Relaxed structures from a DFT study of Al on Hf's site in a stack of monoclinic HfO2(001) between Ti3AlC(001) electrodes

They can include metastable forms and reference structures, such as a clean host or a free molecule. Learned potentials proposed many of the starting structures, and made any amorphous part.

A periodic cell (Al24C16Hf60O120Ti56, net moment 0.3 μB), relaxed in r2SCAN:
276
Lattice="11.465 0 0 0.1213 11.555 0 -0.1703 -0.0264 27.0617" pbc="T T T"
Al 5.267 0.04 0.013
Ti 5.623 3.126 0.002
Ti 2.596 6.079 0.041
Al 8.378 8.845 0.019
Al 11.005 0.041 0.054
Al 8.288 3.1 0.225
Al 5.439 5.8 0.214
Al 2.545 8.818 0.175
Ti 1.076 1.59 1.831
Ti 6.873 10.229 1.836
Ti 3.908 1.583 1.859
Ti 1.111 4.433 1.883
Ti 9.724 7.322 1.934
C 2.462 0.128 1.963
C 8.207 0.115 2.03
Ti 6.753 1.532 2.016
C 11.109 3.004 2.049
Ti 3.925 4.413 2.033
Ti 6.906 7.375 1.988
C 5.431 8.772 1.993
C 11.17 8.78 2.017
Ti 4.04 10.248 2.012
Ti 9.717 10.202 1.978
Ti 9.671 1.549 2.053
C 5.376 3.006 2.094
Ti 9.737 4.49 2.131
C 2.539 5.888 2.108
C 8.281 5.894 2.079
Ti 1.074 7.288 2.05
Ti 4.006 7.312 2.13
Ti 1.13 10.242 2.071
Ti 6.828 4.461 2.231
Ti 8.123 0.033 4.107
Al 5.338 0.112 4.117
Al 11.073 0.134 4.088
Ti 2.529 0.227 4.069
Al 2.509 2.998 4.132
Ti 11.226 3.048 4.145
Ti 11.084 8.704 4.115
Al 2.574 8.773 4.112
Al 8.298 8.778 4.123
Ti 5.531 8.858 4.102
Ti 5.285 2.913 4.179
Al 8.254 2.984 4.163
Ti 2.462 5.781 4.182
Al 5.406 5.897 4.179
Al 11.142 5.888 4.175
Ti 8.338 5.986 4.213
Ti 1.134 10.232 6.045
Ti 9.671 1.535 6.141
C 2.475 0.115 6.165
C 8.211 0.104 6.19
C 11.102 2.999 6.243
Ti 6.842 4.434 6.2
Ti 3.991 7.337 6.163
C 5.437 8.781 6.183
C 11.162 8.776 6.221
Ti 9.711 10.184 6.18
Ti 4.064 10.274 6.203
Ti 6.737 1.48 6.292
Ti 1.101 1.599 6.278
C 5.392 2.988 6.279
Ti 3.927 4.413 6.283
Ti 9.736 4.488 6.27
C 2.542 5.896 6.289
Ti 1.07 7.292 6.284
Ti 6.901 7.374 6.301
Ti 3.922 1.55 6.387
Ti 1.104 4.434 6.45
C 8.268 5.897 6.38
Ti 9.703 7.355 6.415
Ti 6.888 10.21 6.378
Al 2.567 8.883 8.028
Al 11.039 0.041 8.079
Al 8.28 2.93 8.07
Al 5.404 5.866 8.126
Ti 2.267 -0.009 8.272
Ti 8.284 0.185 8.301
Al 2.586 3.064 8.297
Al 11.098 5.866 8.264
Ti 5.377 8.613 8.267
Ti 11.319 8.966 8.347
Al 5.3 0.068 8.351
Ti 11.1 2.757 8.378
Ti 5.343 3.196 8.359
Ti 2.654 6.158 8.436
Al 8.409 8.936 8.435
Ti 8.284 5.529 8.545
O 3.569 3.207 9.915
O 2.458 0.717 10.02
O 10.317 5.852 9.957
O 5.739 8.272 10.139
O 8.02 0.912 10.165
O 0.237 2.374 10.338
O 11.283 8.609 10.272
O 5.263 11.479 10.298
O 7.581 4.819 10.52
O 2.564 6.731 10.457
Hf 6.408 6.43 10.887
Hf 1.814 8.537 10.876
Hf 4.039 1.552 11.021
Hf 10.936 4.122 10.962
Hf 7.762 2.828 11.104
Hf 8.832 10.912 11.1
Hf 0.838 0.642 11.243
Hf 3.195 4.94 11.207
Hf 10.13 7.37 11.348
Hf 5.427 9.775 11.382
O 5.814 2.509 11.491
O 8.116 7.241 11.647
O 10.391 0.104 11.731
O 1.221 4.689 11.702
O 3.485 9.406 11.682
O 5.087 5.373 12.088
O 9.611 3.094 12.153
O 7.339 10.046 12.244
O 2.73 0.766 12.439
O 0.554 7.609 12.407
O 3.533 3.169 12.549
O 1.236 10.176 12.474
O 10.392 5.589 12.581
O 5.835 7.854 12.649
O 8.099 0.912 12.657
O 9.701 8.774 12.89
O 0.472 1.667 13.045
O 7.381 3.846 13.056
O 2.865 6.06 13.13
O 5.094 10.839 13.169
Hf 5.41 3.547 13.44
Hf 9.955 1.235 13.52
Hf 0.865 5.833 13.548
Hf 7.711 8.193 13.496
Hf 3.071 10.46 13.528
Hf 9.076 4.549 13.885
Hf 4.531 6.85 13.919
Hf 11.469 9.177 13.893
Hf 6.891 11.509 13.938
Hf 2.229 2.227 13.976
O 5.799 1.733 14.25
O 1.288 4.007 14.329
O 8.224 6.394 14.281
O 3.573 8.626 14.291
O 10.577 11.009 14.337
O 9.996 2.881 14.846
O 5.456 5.157 14.829
O 0.91 7.471 14.942
O 7.791 9.807 14.874
O 3.1 0.513 14.973
O 8.471 0.802 15.199
O 3.893 3.114 15.171
O 10.816 5.424 15.178
O 6.263 7.742 15.202
O 1.652 10.036 15.167
O 8.067 4.263 15.718
O 10.347 8.819 15.667
O 1.142 1.906 15.777
O 3.568 6.573 15.813
O 5.907 11.218 15.808
Hf 4.779 1.426 16.137
Hf 0.23 3.739 16.134
Hf 7.146 6.063 16.131
Hf 9.481 10.664 16.125
Hf 2.576 8.343 16.152
Hf 8.533 2.445 16.529
Hf 1.636 0.102 16.587
Hf 3.975 4.727 16.55
Hf 10.884 7.053 16.551
Hf 6.316 9.37 16.561
O 6.523 2.173 16.89
O 1.967 4.471 16.906
O 4.307 9.112 16.906
O 8.875 6.715 16.965
O 11.216 11.312 16.956
O 10.416 2.707 17.474
O 5.873 5.033 17.506
O 1.312 7.321 17.539
O 8.216 9.643 17.521
O 3.539 0.396 17.554
O 8.821 0.559 17.78
O 4.252 2.854 17.774
O 11.17 5.181 17.803
O 6.612 7.492 17.81
O 2.052 9.784 17.831
O 1.264 1.107 18.409
O 8.161 3.497 18.352
O 3.619 5.688 18.443
O 10.512 8.122 18.359
O 5.949 10.339 18.427
Hf 10.712 0.828 18.746
Hf 6.157 3.156 18.732
Hf 1.606 5.449 18.769
Hf 8.504 7.784 18.782
Hf 3.948 10.074 18.789
Hf 3.008 1.814 19.187
Hf 9.882 4.181 19.161
Hf 5.35 6.47 19.193
Hf 0.773 8.757 19.204
Hf 7.69 11.085 19.177
O 6.632 1.343 19.528
O 2.003 3.581 19.507
O 4.348 8.233 19.542
O 11.36 10.59 19.621
O 9.058 6.033 19.675
O 10.766 2.499 20.042
O 1.671 7.08 20.139
O 3.9 0.135 20.154
O 6.276 4.776 20.162
O 8.583 9.407 20.159
O 4.69 2.739 20.348
O 9.255 0.406 20.37
O 7.022 7.354 20.417
O 0.14 5.027 20.45
O 2.464 9.643 20.538
O 8.792 3.851 20.953
O 11.146 8.413 21.012
O 6.649 10.806 21.011
O 1.966 1.482 21.078
O 4.367 6.177 21.063
Hf 5.535 1.011 21.338
Hf 1.004 3.306 21.343
Hf 7.923 5.659 21.442
Hf 3.403 7.945 21.439
Hf 10.294 10.288 21.406
Hf 9.24 2.047 21.721
Hf 4.856 4.326 21.797
Hf 0.233 6.641 21.825
Hf 7.106 8.997 21.832
Hf 2.471 11.226 21.924
O 2.803 3.953 22.115
O 7.282 1.641 22.226
O 5.093 8.737 22.21
O 0.515 10.895 22.382
O 11.135 2.278 22.512
O 9.731 5.965 22.506
O 2.104 6.861 22.674
O 4.244 0.035 22.785
O 6.682 4.641 22.834
O 9.067 9.226 22.767
O 9.561 0.229 22.944
O 5.032 2.456 22.893
O 7.428 7.197 22.972
O 0.54 4.726 23.133
O 2.846 9.341 23.292
O 8.859 3.144 23.577
O 11.323 7.764 23.615
O 4.433 5.312 23.669
O 6.781 10.079 23.676
O 1.939 0.714 23.869
Hf 2.484 4.88 23.928
Hf -0.067 0.847 23.973
Hf 6.974 2.542 24.088
Hf 9.312 7.38 24.058
Hf 4.8 9.79 24.115
Hf 3.772 1.589 24.323
Hf 10.31 4.295 24.285
Hf 6.134 6.179 24.432
Hf 8.645 10.673 24.378
Hf 1.615 8.147 24.5
O 5.332 7.982 24.872
O 7.617 0.816 24.961
O 2.65 3.208 25.022
O 8.167 5.977 25.022
O 11.136 2.598 25.058
O 2.245 6.398 25.178
O 5.35 2.381 25.309
O 10.564 11.24 25.317
O 9.041 8.861 25.419
O 4.296 11.459 25.415
Ti 5.169 8.497 26.909
Ti 2.524 11.442 26.931
Ti 7.912 0.377 26.99
Al 2.408 3.039 26.952
Ti 10.873 3.024 26.964
Ti 7.988 5.69 26.984
Al 10.888 5.819 26.953
Ti 11.033 8.729 26.979
